Relaxed structures: FeCoP4

One point defect at a time was put into FeCoP4: P vacancy (next to 1 Co, 2 Fe and 1 P); Fe vacancy; Co vacancy. The perfect cell has 24 atoms. Its lattice was held, and the atoms relaxed.

FeCoP4 (P2/m), spin-polarized, relaxed in PBEsol:
{"group": "P2/m", "cell": {"a": 4.88, "b": 2.745, "c": 5.552, "beta": 90.03}, "sites": [["Co", "1h", 0.5, 0.5, 0.5], ["Fe", "1a", 0, 0, 0], ["P", "2m", 0.1728, 0, 0.6325], ["P", "2n", 0.3264, 0.5, 0.1313]]}

A neutral P vacancy (next to 1 Co, 2 Fe and 1 P) in FeCoP4 (P2/m), 24-atom cell, spin-polarized, relaxed in PBEsol:
23
Lattice="4.8804 5.4891 0.0027 4.8804 -5.4891 0.0027 -4.8748 0 -5.5546" pbc="T T T"
Fe -0.021 0.029 -5.54
Fe -0.021 2.716 -5.54
P 1.59 -1.502 -4.825
P 1.593 1.372 -4.839
P 1.59 4.246 -4.825
P 4.05 -2.745 -3.485
P -0.83 0 -3.488
P 4.051 -0.004 -3.542
P 4.051 2.748 -3.542
Co 2.437 -1.403 -2.768
Co 2.445 1.372 -2.775
Co 2.437 4.147 -2.768
Co 2.463 -4.117 -2.698
P 0.839 -2.738 -2.033
P 0.844 -0.014 -2.011
P 5.719 -0.006 -2.03
P 0.844 2.758 -2.011
P 3.468 1.372 -0.89
P 3.329 -4.117 -0.686
P 3.268 -1.377 -0.711
P 3.268 4.122 -0.711
Fe 4.81 -2.661 -0.025
Fe 4.81 5.406 -0.025

A neutral Fe vacancy in FeCoP4 (P2/m), 24-atom cell, spin-polarized, relaxed in PBEsol:
{"group": "C2/m", "cell": {"a": 9.761, "b": 10.978, "c": 7.39, "beta": 131.3}, "sites": [["Co", "4h", 0, 0.119, 0.5], ["Co", "4h", 0, 0.356, 0.5], ["Fe", "2b", 0, 0.5, 0], ["Fe", "4g", 0, 0.2517, 0], ["P", "4i", 0.2058, 0.5, 0.6156], ["P", "4i", 0.2349, 0, 0.6316], ["P", "8j", 0.0925, 0.108, 0.8747], ["P", "8j", 0.1014, 0.3726, 0.8718], ["P", "8j", 0.2339, 0.2459, 0.6364]]}

A neutral Co vacancy in FeCoP4 (P2/m), 24-atom cell, spin-polarized, relaxed in PBEsol:
{"group": "C2/m", "cell": {"a": 9.761, "b": 10.978, "c": 7.39, "beta": 131.3}, "sites": [["Co", "2d", 0, 0.5, 0.5], ["Co", "4h", 0, 0.2465, 0.5], ["Fe", "4g", 0, 0.1259, 0], ["Fe", "4g", 0, 0.3771, 0], ["P", "4i", 0.0959, 0.5, 0.8653], ["P", "4i", 0.1023, 0, 0.8769], ["P", "8j", 0.0969, 0.2499, 0.8673], ["P", "8j", 0.2235, 0.1102, 0.6296], ["P", "8j", 0.229, 0.3748, 0.6298]]}
